Relaxed structures: Mg2CdZn2Te5

In Mg2CdZn2Te5, one Mg atom in 10 was replaced by Cu or Ag. All runs used one cell of 50 atoms, in which the atoms and the lattice relaxed.

Mg2CdZn2Te5 (I-4m2), relaxed in r2SCAN+rVV10:
{"group": "I-4m2", "cell": {"a": 4.444, "c": 31.846}, "sites": [["Cd", "2a", 0, 0, 0], ["Mg", "4e", 0, 0, 0.1979], ["Te", "2c", 0, 0.5, 0.25], ["Te", "4f", 0, 0.5, 0.0538], ["Te", "4f", 0, 0.5, 0.6457], ["Zn", "4e", 0, 0, 0.4005]]}

Cu substituting for Mg in Mg2CdZn2Te5 (I-4m2), 1 in 10, relaxed in r2SCAN:
50
Lattice="-4.4529 8.8871 0 8.9019 4.4416 0 -6.6774 2.2227 -15.9488" pbc="T T T"
Cd -6.667 6.659 -15.931
Cd -2.238 6.672 -15.931
Cd 2.211 6.661 -15.936
Cd -6.679 11.109 -15.939
Cd -2.215 11.111 -15.936
Te -4.453 6.666 -14.188
Te -0.014 6.651 -14.204
Te -8.91 11.115 -14.223
Te -4.448 11.104 -14.223
Te 0.011 11.122 -14.204
Zn -4.415 4.43 -12.712
Zn -0.038 4.421 -12.714
Zn -8.867 8.91 -12.714
Zn -4.49 8.901 -12.712
Zn -0.002 8.886 -12.745
Te -2.231 8.854 -11.279
Te 2.228 8.919 -11.279
Te -2.228 13.33 -11.289
Te -2.225 4.299 -11.212
Te -6.68 9.032 -11.212
Mg -2.216 6.597 -9.628
Mg -6.689 6.734 -9.628
Mg 2.285 6.674 -9.614
Cu -6.679 11.109 -9.649
Mg -2.288 11.098 -9.614
Te 4.588 6.669 -8.086
Te -4.591 11.103 -8.086
Te -4.453 6.666 -7.979
Te 0.027 6.657 -7.983
Te -0.03 11.116 -7.983
Mg -0.01 4.391 -6.371
Mg 4.46 4.495 -6.371
Mg 4.464 8.84 -6.37
Mg -4.467 8.933 -6.37
Mg -0.002 8.886 -6.33
Te -2.224 4.441 -4.67
Te 2.225 4.443 -4.688
Te -2.24 8.893 -4.674
Te 2.237 8.88 -4.674
Te 2.221 13.331 -4.67
Zn -2.226 2.222 -3.192
Zn 2.232 2.227 -3.198
Zn -2.229 6.665 -3.198
Zn 2.218 6.658 -3.198
Zn 2.226 11.108 -3.198
Te 0.002 2.222 -1.718
Te -0.003 6.661 -1.718
Te 4.448 6.664 -1.718
Te -0.001 11.112 -1.718
Te 4.449 11.107 -1.721

Cu substituting for Mg in Mg2CdZn2Te5 (I-4m2), 1 in 10, relaxed in PBEsol:
50
Lattice="-4.4172 8.818 0 8.8325 4.4081 0 -6.6248 2.2049 -15.8419" pbc="T T T"
Cd -6.613 6.607 -15.823
Cd -2.221 6.62 -15.823
Cd 2.197 6.61 -15.826
Cd -6.626 11.023 -15.83
Cd -2.198 11.025 -15.826
Te -4.417 6.614 -14.101
Te -0.013 6.599 -14.119
Te -8.838 11.027 -14.135
Te -4.413 11.018 -14.135
Te 0.012 11.036 -14.119
Zn -0.001 8.818 -12.677
Zn -4.374 4.397 -12.638
Zn -0.043 4.39 -12.64
Zn -8.791 8.837 -12.64
Zn -4.46 8.83 -12.638
Te -2.214 8.788 -11.229
Te 2.212 8.847 -11.229
Te -2.209 13.227 -11.239
Te -2.207 4.252 -11.146
Te -6.627 8.975 -11.146
Mg -2.198 6.544 -9.578
Mg 2.271 6.622 -9.555
Mg -6.636 6.683 -9.578
Cu -6.626 11.023 -9.605
Mg -2.272 11.014 -9.555
Te 4.577 6.617 -8.054
Te -4.579 11.018 -8.054
Te -4.417 6.614 -7.925
Te 0.028 6.605 -7.927
Te -0.03 11.03 -7.927
Mg -0.009 4.347 -6.324
Mg 4.425 4.471 -6.324
Mg -0.001 8.818 -6.273
Mg 4.429 8.762 -6.325
Mg -4.431 8.873 -6.325
Te -2.207 4.405 -4.616
Te 2.208 4.409 -4.633
Te -2.226 8.825 -4.618
Te 2.224 8.81 -4.618
Te 2.205 13.23 -4.616
Zn 2.215 2.211 -3.158
Zn -2.212 6.612 -3.161
Zn 2.2 6.606 -3.158
Zn 6.624 6.613 -3.154
Zn 2.21 11.023 -3.161
Te 0.002 2.204 -1.694
Te -0.003 6.609 -1.694
Te 4.413 6.613 -1.694
Te 0.002 11.026 -1.694
Te 4.416 11.022 -1.696

Cu substituting for Mg in Mg2CdZn2Te5 (I-4m2), 1 in 10, relaxed in r2SCAN+rVV10:
50
Lattice="-4.4291 8.8389 0 8.8563 4.4185 0 -6.6427 2.2102 -15.8742" pbc="T T T"
Cd -6.631 6.623 -15.856
Cd -2.227 6.636 -15.856
Cd 2.2 6.626 -15.86
Cd -6.643 11.049 -15.863
Cd -2.202 11.051 -15.86
Te -4.424 11.043 -14.157
Te -8.863 11.054 -14.157
Te -4.429 6.629 -14.122
Te -0.014 6.614 -14.14
Te 0.012 11.063 -14.14
Zn -4.39 4.406 -12.654
Zn -0.039 4.398 -12.657
Zn -0.001 8.839 -12.691
Zn -8.819 8.861 -12.657
Zn -4.468 8.852 -12.654
Te -2.213 4.275 -11.161
Te -2.219 8.806 -11.233
Te 2.217 8.871 -11.233
Te -6.645 8.984 -11.161
Te -2.215 13.258 -11.243
Mg -2.204 6.561 -9.586
Mg 2.272 6.638 -9.571
Mg -6.654 6.697 -9.586
Cu -6.643 11.049 -9.611
Mg -2.274 11.039 -9.571
Te 4.569 6.633 -8.055
Te -4.571 11.044 -8.055
Te -4.429 6.629 -7.941
Te 0.027 6.621 -7.944
Te -0.029 11.056 -7.944
Mg -0.009 4.364 -6.34
Mg 4.437 4.474 -6.34
Mg -0.001 8.839 -6.296
Mg 4.441 8.79 -6.34
Mg -4.443 8.887 -6.34
Te 2.214 4.419 -4.661
Te -2.212 4.417 -4.643
Te -2.229 8.845 -4.646
Te 2.228 8.832 -4.646
Te 2.211 13.26 -4.643
Zn -2.214 2.21 -3.172
Zn 2.221 2.216 -3.177
Zn -2.217 6.629 -3.179
Zn 2.207 6.623 -3.177
Zn 2.216 11.048 -3.179
Te 0.002 2.209 -1.707
Te -0.003 6.625 -1.708
Te 4.425 6.629 -1.707
Te 4.427 11.048 -1.71
Te 0.001 11.052 -1.708

Ag substituting for Mg in Mg2CdZn2Te5 (I-4m2), 1 in 10, relaxed in r2SCAN:
50
Lattice="-4.4618 8.9036 0 8.9217 4.4508 0 -6.6918 2.2264 -16.0226" pbc="T T T"
Cd -6.693 6.672 -16.021
Cd -2.23 6.683 -16.021
Cd -6.693 11.13 -16.008
Te -4.462 6.678 -14.304
Te 0 6.682 -14.299
Te -8.929 11.129 -14.296
Te -4.456 11.131 -14.296
Te -0.002 11.124 -14.299
Zn -4.442 4.453 -12.811
Zn -0.019 4.453 -12.807
Zn -8.904 8.902 -12.807
Zn -4.481 8.903 -12.811
Zn -0.001 8.903 -12.81
Te -2.232 4.427 -11.361
Te -6.691 8.928 -11.361
Te -2.232 13.355 -11.355
Te -2.237 8.896 -11.349
Te 2.236 8.911 -11.349
Mg -2.238 6.644 -9.68
Mg -6.685 6.712 -9.68
Mg 2.252 6.677 -9.655
Ag -6.693 11.13 -9.662
Mg -2.254 11.13 -9.655
Te -4.462 6.678 -8.009
Te -0.008 6.674 -8.019
Te 4.455 6.678 -8.004
Te -4.457 11.129 -8.004
Te 0.006 11.132 -8.019
Mg 0.006 4.433 -6.364
Mg 4.455 4.47 -6.364
Mg -4.455 8.924 -6.362
Mg -0.001 8.903 -6.36
Mg 4.454 8.883 -6.362
Te -2.231 4.455 -4.681
Te 2.23 4.451 -4.667
Te -2.226 8.9 -4.67
Te 2.225 8.906 -4.67
Te 2.229 13.352 -4.681
Zn -2.231 2.226 -3.214
Zn 2.232 2.225 -3.199
Zn -2.228 6.672 -3.2
Zn 2.228 6.678 -3.199
Zn 2.226 11.134 -3.2
Te -0.004 2.225 -1.731
Te 0 6.679 -1.72
Te 4.464 6.678 -1.731
Te -0.002 11.128 -1.72
Te 4.46 11.129 -1.728
Cd 0.001 0 0
Cd 4.46 8.903 0

Ag substituting for Mg in Mg2CdZn2Te5 (I-4m2), 1 in 10, relaxed in PBEsol:
50
Lattice="-4.426 8.8316 0 8.8504 4.415 0 -6.6382 2.2083 -15.92" pbc="T T T"
Cd -6.638 2.208 -15.917
Cd -6.638 6.618 -15.916
Cd -2.214 6.63 -15.916
Cd -6.639 11.04 -15.903
Cd -2.214 11.039 -15.917
Te -4.426 6.624 -14.219
Te -0.001 6.626 -14.217
Te -8.857 11.039 -14.214
Te -4.421 11.041 -14.214
Te 0 11.036 -14.217
Zn -4.402 4.417 -12.742
Zn -0.024 4.418 -12.738
Zn -8.828 8.83 -12.738
Zn -4.45 8.831 -12.742
Zn -0.001 8.831 -12.746
Te -2.214 4.369 -11.295
Te -2.22 8.823 -11.302
Te 2.218 8.84 -11.302
Te -6.638 8.879 -11.295
Te -2.214 13.247 -11.309
Mg -2.22 6.585 -9.633
Mg 2.238 6.623 -9.604
Mg -6.632 6.663 -9.633
Ag -6.639 11.04 -9.613
Mg -2.239 11.04 -9.604
Te -4.426 6.624 -7.958
Te -0.006 6.62 -7.969
Te 4.444 6.624 -7.975
Te -4.446 11.039 -7.975
Te 0.004 11.043 -7.969
Mg 0.007 4.391 -6.317
Mg 4.418 4.44 -6.317
Mg -0.001 8.831 -6.308
Mg 4.418 8.805 -6.316
Mg -4.419 8.857 -6.316
Te -2.212 4.418 -4.628
Te 2.212 4.416 -4.614
Te -2.21 8.829 -4.616
Te 2.209 8.833 -4.616
Te 2.211 13.245 -4.628
Zn 2.215 2.207 -3.16
Zn -2.21 6.618 -3.162
Zn 2.21 6.624 -3.16
Zn 6.638 6.623 -3.176
Zn 2.209 11.045 -3.162
Te -0.004 2.206 -1.707
Te 0 6.625 -1.696
Te 4.429 6.625 -1.707
Te -0.001 11.038 -1.696
Te 4.425 11.039 -1.705

Ag substituting for Mg in Mg2CdZn2Te5 (I-4m2), 1 in 10, relaxed in r2SCAN+rVV10:
50
Lattice="-4.4369 8.8551 0 8.8728 4.4271 0 -6.6548 2.214 -15.9512" pbc="T T T"
Cd -6.656 6.636 -15.949
Cd -2.218 6.647 -15.949
Cd -6.655 11.069 -15.935
Te -4.437 6.641 -14.241
Te 0.001 6.646 -14.237
Te -8.879 11.068 -14.234
Te -4.431 11.07 -14.234
Te -0.002 11.064 -14.237
Zn -4.417 4.429 -12.758
Zn -0.019 4.43 -12.753
Zn -8.854 8.853 -12.753
Zn -4.457 8.854 -12.758
Zn 0 8.855 -12.757
Te -2.219 4.401 -11.313
Te -2.225 8.848 -11.304
Te -6.654 8.881 -11.313
Te 2.224 8.862 -11.304
Te -2.219 13.282 -11.31
Mg -2.226 6.607 -9.641
Mg 2.242 6.64 -9.615
Mg -6.647 6.675 -9.641
Ag -6.655 11.069 -9.627
Mg -2.242 11.07 -9.615
Te -4.437 6.641 -7.973
Te -0.007 6.638 -7.984
Te 4.437 6.641 -7.973
Te -4.438 11.069 -7.973
Te 0.006 11.072 -7.984
Mg 0.006 4.409 -6.334
Mg 4.43 4.446 -6.334
Mg 4.431 8.834 -6.332
Mg -4.431 8.876 -6.332
Mg 0 8.855 -6.329
Te -2.218 4.431 -4.655
Te 2.217 13.279 -4.655
Te 2.218 4.427 -4.641
Te -2.214 8.852 -4.644
Te 2.214 8.858 -4.644
Zn -2.218 2.214 -3.195
Zn 2.22 2.213 -3.18
Zn -2.215 6.636 -3.181
Zn 2.216 6.642 -3.18
Zn 2.214 11.074 -3.181
Te -0.004 2.213 -1.721
Te 0.001 6.643 -1.709
Te 4.44 6.642 -1.721
Te -0.001 11.067 -1.709
Te 4.436 11.068 -1.718
Cd 0.001 0 0.001
Cd 4.435 8.854 0.001
